Relaxed point defects in Ca4Li4Sb3As (Pm)

Each is one defect in a periodic cell, named by the atoms that it adds and removes. Nearby atoms may have rearranged, and its site needn't be the most stable one. Unless it was free, the lattice is the bulk crystal's, which may come from another functional.

Ca in place of one Sb atom (As4Ca17Li16Sb11, charge -1), loosely relaxed in r2SCAN+rVV10:
48
Lattice="-7.5005 0 -8.1801 7.5465 0 -8.1962 7.5235 -9.0663 -0.0081" pbc="T T T"
Ca 7.37 -6.792 -13.934
Ca -0.158 -2.275 -13.906
Sb 9.559 -9.059 -13.134
Sb 2.028 -4.451 -13.023
Li 4.841 -9.057 -12.855
Li 4.899 -4.467 -12.764
Li 2.703 -6.813 -11.666
Li 2.66 -2.23 -11.686
As 5.428 -6.765 -11.637
As -2.085 -2.322 -11.604
As 5.46 -2.296 -11.345
Ca -0.076 0 -10.802
Ca 7.494 -4.557 -10.58
Ca -0.039 -4.51 -10.6
Ca 3.886 -0.015 -10.065
Ca 3.781 -4.475 -9.873
Ca 3.964 -9.06 -9.838
Li 6.075 -6.72 -9.051
Sb 9.172 -6.885 -8.957
Sb 1.708 -6.802 -9.029
Li -1.446 -2.326 -9.043
Sb 1.638 -2.174 -8.949
Li -1.231 -6.803 -8.824
Li 6.295 -2.248 -8.816
Li 1.074 -9.063 -7.626
Li 1.137 -4.537 -7.576
Li 8.672 -4.527 -7.58
Ca 7.1 -9.062 -7.466
Li 10.068 -9.065 -7.54
Sb 13.132 -9.061 -7.403
Sb -1.76 -4.518 -7.402
Sb 5.773 -4.548 -7.411
Ca 3.799 -6.913 -6.572
Ca -3.739 -2.138 -6.565
Ca 11.226 -6.635 -6.425
Ca 3.716 -2.423 -6.399
Ca 7.36 -6.625 -5.52
Ca -0.202 -2.449 -5.484
Sb 1.906 -0.001 -4.936
Sb 2.005 -4.597 -4.834
Li 4.911 -4.618 -4.59
Li -2.448 -0.01 -4.634
Li 2.67 -6.835 -3.508
Li 2.661 -2.261 -3.467
As 5.447 -6.763 -3.177
Ca 7.492 -9.06 -2.518
Ca 3.765 -4.582 -1.702
Sb 1.686 -2.259 -0.838

Ca in place of one Sb atom (As4Ca17Li16Sb11, charge -3), relaxed in r2SCAN+rVV10:
48
Lattice="-7.5005 0 -8.1801 7.5465 0 -8.1962 7.5235 -9.0663 -0.0081" pbc="T T T"
Ca 7.395 -6.846 -13.857
Ca -0.151 -2.262 -13.862
Ca 2.454 -0.035 -13.356
Sb 2.061 -4.563 -13.074
Li 4.982 -4.592 -12.762
Li -2.473 -0.011 -12.761
Li 2.761 -6.807 -11.725
Li 2.854 -2.433 -11.595
As 5.587 -2.334 -11.458
As 5.488 -6.802 -11.419
As -2.032 -2.283 -11.387
Ca 0.168 0.001 -10.857
Ca 7.563 -4.576 -10.665
Ca 0.041 -4.511 -10.661
Ca 11.387 -9.064 -9.923
Ca 3.903 -4.598 -9.889
Ca 3.86 -9.052 -9.82
Sb 1.746 -6.777 -9.099
Sb 9.237 -6.781 -9.017
Sb 1.728 -2.26 -9.008
Li -1.186 -6.827 -8.882
Li 6.368 -2.249 -8.885
Li 6.365 -6.87 -8.841
Li -1.148 -2.204 -8.843
Li 0.958 -9.031 -7.808
Li 1.13 -4.546 -7.607
Li 8.669 -4.507 -7.618
Li 1.043 0 -7.632
Sb 13.247 -9.063 -7.441
Sb -1.689 -4.592 -7.387
Sb 5.827 -4.508 -7.394
Sb -1.883 -0.011 -7.206
Ca 11.179 -6.809 -6.566
Ca 3.715 -6.561 -6.613
Ca -3.803 -2.547 -6.629
Ca 3.663 -2.249 -6.546
Ca 7.431 -6.759 -5.662
Ca -0.103 -2.303 -5.664
Sb 2.045 -4.5 -4.886
Sb 2.029 -0.001 -4.912
Li 4.955 -4.496 -4.565
Li -2.226 -0.044 -4.465
Li 2.749 -2.243 -3.503
Li 2.735 -6.678 -3.401
As 5.543 -6.782 -3.29
Ca 7.573 -9.038 -2.49
Ca 3.849 -4.502 -1.674
Sb 1.718 -2.27 -0.875

Ca in place of one Sb atom (As4Ca17Li16Sb11, charge +2, atomic moments summing to 0.3 μB), loosely relaxed in r2SCAN+rVV10:
48
Lattice="-7.5005 0 -8.1801 7.5465 0 -8.1962 7.5235 -9.0663 -0.0081" pbc="T T T"
Ca 0.004 -2.301 -13.956
Ca 7.492 -6.787 -13.838
Sb 9.646 -9.051 -13.07
Sb 2.174 -4.531 -13.018
Li 5.022 -9.031 -12.843
Li 5.03 -4.571 -12.84
Li 2.784 -2.212 -11.716
Li 2.965 -6.808 -11.644
As -1.966 -2.35 -11.522
As 5.567 -2.194 -11.515
As 5.775 -6.81 -11.375
Ca 7.586 -4.225 -10.823
Ca 0.011 -0.326 -10.838
Ca 0.114 -4.549 -10.62
Ca 11.435 -9.024 -9.956
Ca 3.891 -4.309 -9.984
Ca -3.644 -0.229 -9.962
Sb 1.977 -6.783 -9.025
Li 4.893 -6.8 -8.986
Ca 7.789 -6.824 -8.982
Sb 1.798 -2.191 -9.039
Li -1.075 -6.787 -8.82
Li -1.123 -2.296 -8.817
Li 6.391 -2.233 -8.839
Li 1.241 -9.013 -7.577
Li 1.232 -4.528 -7.61
Sb 5.934 -4.629 -7.469
Li 8.869 -4.491 -7.475
Sb 5.912 -8.98 -7.449
Sb 13.369 -9.043 -7.394
Sb -1.696 -4.549 -7.374
Li 1.324 -0.073 -7.408
Ca 11.146 -6.821 -6.642
Ca 3.781 -2.279 -6.533
Ca -3.746 -2.243 -6.492
Ca 3.724 -6.789 -6.352
Ca -0.048 -2.241 -5.712
Ca 7.502 -6.812 -5.469
Sb 2.097 -4.503 -4.932
Sb 2.145 -0.019 -4.784
Li 5.03 -9.032 -4.614
Li 5.026 -4.548 -4.63
Li 2.779 -2.33 -3.531
Li 2.62 -6.743 -3.431
As 5.512 -6.791 -3.222
Ca 7.615 -9.048 -2.401
Ca 3.885 -4.557 -1.749
Sb 1.768 -2.31 -0.768

Ca in place of one Sb atom (As4Ca17Li16Sb11, charge +4, atomic moments summing to 0.2 μB), relaxed in r2SCAN+rVV10:
48
Lattice="-7.5005 0 -8.1801 7.5465 0 -8.1962 7.5235 -9.0663 -0.0081" pbc="T T T"
Ca -0.032 -2.279 -13.914
Ca 7.517 -6.798 -13.835
Sb 9.659 -9.056 -13.056
Sb 2.157 -4.56 -13.054
Li 5.03 -9.058 -12.842
Li 5.038 -4.531 -12.843
Li 2.777 -2.234 -11.75
Li 2.93 -6.805 -11.632
As -1.978 -2.343 -11.531
As 5.551 -2.186 -11.534
As 5.784 -6.795 -11.37
Ca 7.513 -4.151 -10.858
Ca -0.012 -0.374 -10.868
Ca 0.1 -4.54 -10.599
Ca 3.905 -4.299 -9.994
Ca -3.623 -0.237 -9.974
Ca 4.019 -0.069 -9.959
Sb 1.958 -6.795 -9.03
Li 4.774 -6.796 -9.01
Ca 7.566 -6.804 -8.981
Sb 1.802 -2.192 -9.047
Li -1.068 -6.792 -8.808
Li -1.1 -2.282 -8.803
Li 6.414 -2.23 -8.815
Li 1.238 -9.04 -7.575
Li 1.245 -4.546 -7.583
Sb 5.931 -8.955 -7.451
Sb 5.933 -4.636 -7.462
Sb 13.383 -9.047 -7.385
Sb -1.661 -4.54 -7.368
Li 8.811 -4.394 -7.438
Li 1.289 -0.153 -7.435
Ca 11.317 -6.793 -6.537
Ca 3.793 -2.277 -6.523
Ca -3.729 -2.25 -6.505
Ca 3.718 -6.794 -6.378
Ca -0.061 -2.252 -5.703
Ca 7.427 -6.8 -5.394
Sb 9.653 -9.043 -4.865
Sb 2.108 -4.54 -4.859
Li 5.021 -9.032 -4.629
Li 5.018 -4.549 -4.629
Li 2.77 -2.307 -3.561
Li 2.81 -6.799 -3.503
As 5.482 -6.794 -3.18
Ca 7.606 -9.053 -2.41
Ca 4 -4.46 -1.755
Sb 1.778 -2.335 -0.812

Ca in place of one Sb atom (As4Ca17Li16Sb11, charge -2, atomic moments summing to 0.9 μB), relaxed in r2SCAN+rVV10:
48
Lattice="-7.5005 0 -8.1801 7.5465 0 -8.1962 7.5235 -9.0663 -0.0081" pbc="T T T"
Ca 7.361 -6.783 -13.854
Ca -0.115 -2.278 -13.847
Ca 2.214 -0.016 -13.231
Sb 2.067 -4.547 -13.098
Li 4.979 -4.562 -12.776
Li -2.46 -0.013 -12.763
Li 2.769 -6.806 -11.726
Li 2.823 -2.395 -11.614
As 5.497 -6.79 -11.428
As -2.036 -2.291 -11.419
As 5.559 -2.309 -11.445
Ca 7.582 -9.062 -10.683
Ca 7.565 -4.569 -10.665
Ca 0.051 -4.5 -10.675
Ca 3.867 -9.06 -9.869
Ca 3.891 -4.583 -9.893
Ca 3.894 -0.018 -9.894
Sb 1.742 -6.779 -9.137
Sb 9.258 -6.796 -9.01
Sb 1.742 -2.283 -8.989
Li -1.144 -6.819 -8.877
Li 6.382 -2.257 -8.863
Li 6.369 -6.837 -8.839
Li -1.15 -2.231 -8.843
Li 1.01 -9.028 -7.829
Li 1.148 -4.573 -7.603
Li 8.671 -4.513 -7.613
Li 1.107 -0.015 -7.6
Sb -1.697 -4.565 -7.393
Sb 5.826 -4.518 -7.38
Sb 5.776 -0.002 -7.382
Sb -1.825 -0.007 -7.282
Ca 11.188 -6.811 -6.555
Ca 3.707 -6.628 -6.635
Ca -3.815 -2.465 -6.645
Ca 3.681 -2.264 -6.54
Ca 7.431 -6.774 -5.659
Ca -0.087 -2.305 -5.668
Sb 2.045 -4.547 -4.876
Sb 2.052 -0.009 -4.915
Li 4.972 -4.506 -4.602
Li -2.324 -0.024 -4.533
Li 2.756 -2.259 -3.52
Li 2.775 -6.692 -3.381
As 5.531 -6.789 -3.279
Ca 0.049 -0.001 -2.517
Ca 3.857 -4.486 -1.712
Sb 1.721 -2.276 -0.91

One interstitial Li atom (As8Ca32Li33Sb24, charge +1), relaxed in r2SCAN+rVV10:
97
Lattice="-7.5005 9.0663 -8.1801 -7.5005 -9.0663 -8.1801 -7.5465 9.0663 8.1962" pbc="T T T"
Ca -15.143 2.258 -13.852
Sb -12.975 0.01 -13.059
Li -12.278 -2.268 -11.692
Li -12.295 2.277 -11.67
Ca -15.087 4.299 -10.526
Ca -11.175 -4.537 -9.929
Ca -11.175 0.002 -9.929
Ca -18.687 4.516 -9.889
Ca -11.155 4.492 -9.872
Sb -13.291 2.231 -8.995
Sb -13.259 6.799 -9.038
Li -8.744 -2.266 -8.927
Li -8.672 2.28 -8.85
Li -16.154 6.8 -8.871
Li -8.672 -6.813 -8.85
Li -16.245 2.193 -8.775
Li -8.646 6.8 -8.822
Li -13.893 -0.021 -7.574
Li -13.878 4.527 -7.571
Li -21.402 9.06 -7.573
Li -13.879 9.071 -7.572
Sb -9.264 -4.552 -7.408
Sb -9.263 0.02 -7.408
Sb -16.757 4.521 -7.376
Sb -9.239 4.535 -7.355
Sb -16.757 9.08 -7.376
Sb -9.238 9.066 -7.355
Ca -11.372 -2.266 -6.556
Ca -11.354 2.27 -6.513
Ca -18.865 6.8 -6.518
Ca -11.353 6.8 -6.525
Ca -7.691 -2.268 -5.953
Ca -7.642 2.273 -5.672
Ca -15.166 6.799 -5.656
Ca -7.638 6.798 -5.652
Ca -15.154 2.252 -5.649
Ca -15.155 11.345 -5.649
Sb -12.968 -0.004 -4.864
Sb -13.01 4.536 -4.87
Sb -5.473 4.52 -4.88
Sb -13.01 9.061 -4.87
Sb -5.53 -4.462 -4.807
Sb -5.53 -0.074 -4.808
Li -10.051 -4.521 -4.618
Li -10.051 -0.012 -4.618
Li -17.611 4.524 -4.613
Li -10.104 4.548 -4.602
Li -17.611 9.076 -4.613
Li -10.104 9.051 -4.602
Li -12.252 -2.268 -3.498
Li -4.355 -2.267 -3.527
Li -12.303 2.278 -3.488
Li -4.794 2.254 -3.49
Li -12.316 6.799 -3.492
Li -12.303 11.32 -3.488
As -9.386 -2.266 -3.305
Li -6.736 -2.267 -3.349
As -9.548 2.3 -3.265
As -17.069 6.8 -3.292
As -9.542 6.8 -3.257
As -17.065 11.347 -3.268
As -9.549 11.3 -3.264
Ca -7.516 4.551 -2.454
Ca -7.516 9.049 -2.453
Ca -15.006 -0.002 -2.431
Ca -15.047 4.521 -2.445
Ca -15.047 9.079 -2.446
Ca -15.006 13.602 -2.431
Ca -7.586 0.234 -2.346
Ca -11.186 0.015 -1.709
Ca -3.655 0.04 -1.692
Ca -11.19 4.549 -1.708
Ca -11.19 9.049 -1.708
Sb -5.795 6.798 -0.854
Sb -13.304 2.269 -0.824
Sb -5.791 2.3 -0.816
Sb -13.355 6.799 -0.831
Sb -13.304 11.329 -0.824
Sb -13.273 15.865 -0.838
Li -8.745 2.341 -0.595
Li -8.694 6.8 -0.642
Li -13.911 4.507 0.595
Li -6.393 4.552 0.607
Li -13.911 9.091 0.594
Li -13.902 13.604 0.607
Sb -9.286 4.559 0.853
Sb -9.286 9.042 0.853
Ca -11.409 6.8 1.622
Ca -11.382 2.285 1.691
Ca -3.854 2.263 1.666
Ca -11.382 11.314 1.69
Ca -7.637 6.798 2.535
Sb -5.468 4.535 3.316
Li -10.093 4.557 3.601
Li -10.094 9.042 3.601
As -9.564 11.32 4.912
As -9.438 6.8 4.952

Ca in place of one Li atom (As8Ca33Li31Sb24, charge +1), relaxed in r2SCAN+rVV10:
96
Lattice="-7.5005 9.0663 -8.1801 -7.5005 -9.0663 -8.1801 -7.5465 9.0663 8.1962" pbc="T T T"
Ca -15.162 2.266 -13.834
Sb -12.991 -0.002 -13.071
Li -12.279 -2.274 -11.655
Li -12.281 2.273 -11.656
Ca -15.016 4.519 -10.62
Ca -11.149 -4.551 -9.865
Ca -18.677 4.526 -9.897
Ca -11.149 4.551 -9.865
Ca -11.198 0.001 -9.712
Sb -13.291 2.263 -9.006
Sb -13.303 6.793 -9.004
Li -16.198 6.769 -8.866
Li -8.689 -6.806 -8.828
Li -8.641 -2.289 -8.782
Li -16.201 2.26 -8.815
Li -8.641 2.292 -8.781
Li -8.688 6.809 -8.828
Li -13.912 0 -7.558
Li -13.877 4.507 -7.586
Li -21.438 9.066 -7.593
Li -13.883 9.066 -7.58
Sb -16.766 9.068 -7.483
Sb -16.764 4.521 -7.356
Sb -9.247 -4.544 -7.336
Sb -9.207 0.001 -7.328
Sb -9.247 4.548 -7.336
Sb -9.263 9.068 -7.349
Ca -18.937 6.707 -6.628
Ca -11.344 -2.267 -6.501
Ca -11.344 2.269 -6.501
Ca -11.361 6.804 -6.51
Ca -15.09 6.715 -5.71
Ca -7.662 6.798 -5.653
Ca -15.091 11.416 -5.71
Ca -7.631 -2.274 -5.63
Ca -15.163 2.262 -5.636
Ca -7.631 2.272 -5.63
Sb -5.482 -4.543 -4.868
Sb -12.993 -0.001 -4.86
Sb -12.991 4.527 -4.859
Sb -5.482 4.541 -4.868
Sb -13.051 9.065 -4.853
Sb -5.478 -0.001 -4.844
Li -10.089 -4.538 -4.596
Li -10.078 0.002 -4.602
Li -17.622 4.528 -4.585
Li -10.089 4.541 -4.596
Ca -17.506 9.068 -4.617
Li -10.102 9.068 -4.587
Li -12.296 -2.273 -3.49
Li -4.78 -2.273 -3.481
Li -12.296 2.272 -3.49
Li -4.78 2.272 -3.481
Li -12.302 6.806 -3.474
Li -12.302 11.326 -3.474
As -9.537 -2.274 -3.267
As -9.537 2.277 -3.267
As -9.535 6.81 -3.252
As -9.535 11.327 -3.252
As -17.014 6.733 -3.171
As -17.014 11.405 -3.169
Ca -7.528 0.002 -2.426
Ca -15.031 4.513 -2.421
Ca -7.515 4.552 -2.439
Ca -7.524 9.068 -2.426
Ca -15.03 13.623 -2.421
Ca -14.946 9.068 -2.297
Ca -11.212 0 -1.758
Ca -3.669 0 -1.71
Ca -11.176 4.541 -1.716
Ca -11.16 9.066 -1.682
Sb -13.339 2.265 -0.859
Sb -13.338 15.867 -0.858
Sb -5.802 2.273 -0.823
Sb -13.29 6.792 -0.804
Sb -5.79 6.804 -0.827
Sb -13.29 11.341 -0.804
Li -8.698 2.3 -0.685
Li -8.7 6.81 -0.635
Li -13.936 4.535 0.612
Li -6.377 4.56 0.594
Li -13.935 13.598 0.613
Li -13.874 9.066 0.664
Sb -9.264 4.549 0.824
Sb -9.265 9.068 0.848
Ca -11.437 2.363 1.551
Ca -3.861 2.265 1.669
Ca -11.372 6.803 1.691
Ca -11.372 11.332 1.692
Ca -7.663 6.801 2.545
Sb -5.49 4.538 3.321
Li -10.122 4.542 3.596
Li -10.124 9.068 3.599
As -9.565 6.803 4.931
As -9.566 11.333 4.93
Ca -7.555 9.068 5.731

One Li vacancy (As8Ca32Li31Sb24, charge -1), relaxed in r2SCAN+rVV10:
95
Lattice="-7.5005 9.0663 -8.1801 -7.5005 -9.0663 -8.1801 -7.5465 9.0663 8.1962" pbc="T T T"
Ca -15.14 2.262 -13.816
Sb -13.047 -0.001 -13.008
Li -12.307 -2.302 -11.659
Li -12.308 2.3 -11.659
Ca -15.004 4.536 -10.629
Ca -11.1 -0.001 -10.133
Ca -11.141 -4.536 -9.888
Ca -18.683 4.542 -9.865
Ca -11.142 4.534 -9.888
Sb -13.29 2.268 -9.023
Sb -13.276 6.796 -9.028
Li -8.657 -6.809 -8.815
Li -8.683 -2.288 -8.843
Li -16.193 2.281 -8.816
Li -8.683 2.288 -8.843
Li -16.189 6.793 -8.829
Li -8.657 6.81 -8.815
Li -13.861 -0.001 -7.594
Li -13.904 4.542 -7.577
Li -13.882 9.065 -7.584
Li -21.415 9.066 -7.542
Sb -9.268 0 -7.403
Sb -16.714 9.067 -7.427
Sb -9.242 -4.546 -7.339
Sb -16.778 4.546 -7.33
Sb -9.242 4.547 -7.339
Sb -9.259 9.067 -7.348
Ca -11.363 -2.266 -6.54
Ca -11.363 2.266 -6.54
Ca -11.371 6.799 -6.519
Ca -18.819 6.92 -6.391
Ca -7.642 -2.267 -5.669
Ca -15.156 2.263 -5.651
Ca -7.642 2.264 -5.669
Ca -15.198 6.829 -5.61
Ca -7.64 6.802 -5.636
Ca -15.198 11.3 -5.609
Sb -5.476 -4.527 -4.88
Sb -12.996 -0.001 -4.871
Sb -5.486 -0.001 -4.878
Sb -13.007 4.53 -4.867
Sb -5.475 4.525 -4.88
Sb -13 9.065 -4.854
Li -10.103 -4.534 -4.593
Li -10.091 0 -4.613
Li -17.613 4.51 -4.576
Li -10.103 4.535 -4.593
Li -10.091 9.067 -4.588
Li -12.29 -2.266 -3.481
Li -4.766 -2.266 -3.494
Li -12.29 2.265 -3.481
Li -4.766 2.264 -3.495
Li -12.302 6.789 -3.477
Li -12.302 11.341 -3.477
As -9.527 -2.273 -3.273
As -9.527 2.274 -3.273
As -17.051 6.706 -3.218
As -9.543 6.795 -3.243
As -9.542 11.338 -3.243
As -17.052 11.428 -3.217
Ca -15.096 9.067 -2.476
Ca -15.013 0.001 -2.424
Ca -7.519 0.001 -2.423
Ca -15.031 4.513 -2.425
Ca -7.504 4.531 -2.449
Ca -7.523 9.067 -2.42
Ca -15.031 13.621 -2.425
Ca -11.162 -0.001 -1.696
Ca -3.65 -0.001 -1.714
Ca -11.183 4.522 -1.684
Ca -11.201 9.065 -1.703
Sb -13.283 2.253 -0.797
Sb -5.776 2.268 -0.848
Sb -13.322 6.797 -0.832
Sb -5.789 6.796 -0.843
Sb -13.322 11.334 -0.832
Sb -13.283 15.878 -0.797
Li -8.688 2.274 -0.649
Li -8.692 6.786 -0.635
Li -13.898 4.518 0.618
Li -6.404 4.522 0.603
Li -13.942 9.065 0.588
Li -13.898 13.613 0.618
Sb -9.278 4.521 0.85
Sb -9.268 9.067 0.827
Ca -3.871 2.268 1.661
Ca -11.392 6.801 1.661
Ca -11.392 11.332 1.661
Ca -11.318 2.147 1.789
Ca -7.656 6.8 2.53
Sb -5.507 4.534 3.314
Li -10.113 4.557 3.605
Li -10.111 9.067 3.591
As -9.537 6.825 4.934
As -9.537 11.308 4.934

Li in place of one Ca atom (As8Ca31Li33Sb24, charge -1), loosely relaxed in r2SCAN+rVV10:
96
Lattice="-7.5005 9.0663 -8.1801 -7.5005 -9.0663 -8.1801 -7.5465 9.0663 8.1962" pbc="T T T"
Ca -15.13 2.256 -13.803
Sb -13.02 -0.001 -13.107
Li -12.174 -2.116 -11.559
Li -12.174 2.115 -11.558
Ca -14.951 0.004 -10.626
Ca -15.014 4.526 -10.601
Ca -11.178 -4.526 -9.896
Ca -18.701 4.522 -9.865
Ca -11.176 4.527 -9.896
Li -11.325 -0.001 -9.401
Sb -13.295 2.262 -8.985
Sb -13.303 6.801 -9.006
Li -8.683 -6.799 -8.814
Li -8.77 -2.253 -8.848
Li -16.197 2.257 -8.812
Li -8.77 2.256 -8.848
Li -16.212 6.803 -8.799
Li -8.683 6.802 -8.814
Li -13.899 0.001 -7.559
Li -13.9 4.533 -7.563
Li -21.441 9.066 -7.573
Li -13.914 9.066 -7.559
Sb -9.265 -4.536 -7.345
Sb -9.275 0.003 -7.339
Sb -16.789 4.529 -7.343
Sb -9.264 4.541 -7.345
Sb -16.79 9.068 -7.309
Sb -9.274 9.068 -7.342
Ca -11.371 -2.26 -6.516
Ca -11.369 2.264 -6.518
Ca -18.893 6.819 -6.468
Ca -11.379 6.802 -6.501
Ca -7.655 -2.282 -5.653
Ca -7.654 2.276 -5.652
Ca -15.165 2.265 -5.636
Ca -15.176 6.802 -5.624
Ca -7.628 6.802 -5.621
Ca -15.176 11.32 -5.624
Sb -5.499 -0.001 -4.864
Sb -13.003 4.53 -4.852
Sb -5.478 -4.566 -4.833
Sb -13.014 -0.002 -4.839
Sb -5.478 4.563 -4.834
Sb -13.012 9.065 -4.845
Li -10.103 -4.533 -4.582
Li -10.1 0.001 -4.585
Li -17.612 4.522 -4.583
Li -10.104 4.534 -4.582
Li -10.097 9.066 -4.573
Li -17.741 9.066 -4.348
Li -12.297 -2.27 -3.469
Li -4.791 -2.271 -3.484
Li -12.297 2.269 -3.47
Li -4.791 2.27 -3.484
Li -12.322 6.802 -3.463
Li -12.321 11.33 -3.463
As -17.019 6.731 -3.275
As -17.021 11.404 -3.276
As -9.536 -2.27 -3.235
As -9.537 2.273 -3.236
As -9.545 6.806 -3.241
As -9.544 11.329 -3.241
Ca -7.525 0.004 -2.409
Ca -15.035 4.537 -2.421
Ca -7.513 4.548 -2.423
Ca -15.124 9.069 -2.418
Ca -15.037 13.602 -2.421
Ca -11.19 0 -1.681
Ca -3.68 0 -1.708
Ca -11.202 4.544 -1.685
Ca -11.22 9.066 -1.685
Sb -13.32 2.266 -0.82
Sb -5.802 2.264 -0.825
Sb -13.344 6.8 -0.81
Sb -5.795 6.806 -0.805
Sb -13.345 11.332 -0.811
Sb -13.321 15.866 -0.82
Li -8.711 2.266 -0.619
Li -8.696 6.812 -0.632
Li -13.925 4.526 0.633
Li -6.4 4.533 0.617
Li -13.957 9.066 0.615
Li -13.925 13.606 0.632
Sb -9.287 4.542 0.837
Sb -9.295 9.068 0.847
Ca -11.392 2.25 1.713
Ca -3.878 2.266 1.679
Ca -11.411 6.789 1.674
Ca -11.412 11.347 1.674
Ca -7.663 6.793 2.543
Sb -5.502 4.533 3.328
Li -10.112 4.546 3.597
Li -10.131 9.067 3.601
As -9.561 6.813 4.942
As -9.562 11.323 4.943
Ca -7.544 9.07 5.754
